Relaxed crystal structures

La3Ru2B2N3 (I4/mmm), relaxed in r2SCAN:
{"group": "I4/mmm", "cell": {"a": 3.77, "c": 20.99}, "sites": [["La", "2a", 0, 0, 0], ["La", "4e", 0, 0, 0.3744], ["Ru", "4d", 0, 0.5, 0.25], ["B", "4e", 0, 0, 0.1904], ["N", "2b", 0, 0, 0.5], ["N", "4e", 0, 0, 0.1204]]}

NaRu2GeN (Cmcm), relaxed in r2SCAN:
{"group": "Cmcm", "cell": {"a": 3.776, "b": 10.94, "c": 7.327}, "sites": [["Na", "4c", 0, 0.4584, 0.25], ["Ru", "8f", 0, 0.1606, 0.0507], ["Ge", "4c", 0, 0.7314, 0.25], ["N", "4a", 0, 0, 0]]}
